Relaxed surfaces of Li3O6Ga2Tl (Cmc21)

Miller indices refer to the conventional cell with roughly a = 3.2 Å, b = 34.1 Å, c = 5.0 Å. A slab's termination, or an adsorbate's site, needn't be the most stable one. Unless it was free, the lattice is the bulk crystal's, which may come from another functional.

A (010) slab (4 Ga, 6 Li, 12 O and 2 Tl atoms), relaxed in r2SCAN+rVV10:
24
Lattice="3.1509 0 0 0 4.9941 0 0 0 29.6476" pbc="T T F"
O 1.575 2.904 7.275
Li 1.575 4.787 7.345
Ga 0 2.355 8.063
O 0 0.487 8.177
O 0 2.987 9.821
Ga 0 4.829 9.932
O 1.575 0.398 10.766
Li 1.575 2.365 10.791
O 1.575 2.977 12.573
Li 1.575 4.885 12.63
Tl 0 2.533 13.928
O 0 0.246 14.014
O 1.575 2.743 15.633
Tl 1.575 0.036 15.719
Li 0 2.388 17.018
O 0 0.48 17.075
O 0 2.895 18.882
Li 0 4.862 18.856
Ga 1.575 2.332 19.716
O 1.575 0.49 19.827
O 1.575 2.984 21.471
Ga 1.575 4.852 21.584
Li 0 2.29 22.303
O 0 0.407 22.373

A (010) slab (8 Ga, 12 Li, 24 O and 4 Tl atoms), relaxed in r2SCAN+rVV10 with the first 28 atoms held:
48
Lattice="3.1509 0 0 0 4.9941 0 0 0 46.7207" pbc="T T F"
Tl 0 2.525 13.929
O 0 0.238 14.016
O 1.575 2.735 15.632
Tl 1.575 0.028 15.719
Li 0 2.38 17.02
O 0 0.472 17.074
O 0 2.889 18.878
Li 0 4.858 18.852
Ga 1.575 2.337 19.725
O 1.575 0.491 19.836
O 1.575 2.985 21.464
Ga 1.575 4.838 21.57
O 0 0.385 22.407
Li 0 2.361 22.448
O 0 2.882 24.314
Li 0 4.858 24.273
Ga 1.575 2.341 25.15
O 1.575 0.488 25.256
O 1.575 2.988 26.885
Ga 1.575 4.834 26.996
O 0 0.392 27.843
Li 0 2.361 27.868
O 0 2.969 29.647
Li 0 4.877 29.701
Tl 1.575 2.525 31.002
O 1.575 0.238 31.089
O 0 2.735 32.705
Tl 0 0.028 32.792
O 1.575 2.897 7.279
Li 1.575 4.779 7.347
Ga 0 2.347 8.067
O 0 0.48 8.18
O 0 2.98 9.824
Ga 0 4.822 9.934
O 1.575 0.391 10.768
Li 1.575 2.359 10.794
O 1.575 2.97 12.576
Li 1.575 4.878 12.631
O 1.575 0.473 34.145
Li 1.575 2.381 34.09
Li 1.575 4.856 35.926
O 1.575 2.888 35.953
Ga 0 2.325 36.787
O 0 0.483 36.897
O 0 2.977 38.541
Ga 0 4.844 38.654
O 1.575 0.4 39.442
Li 1.575 2.282 39.374
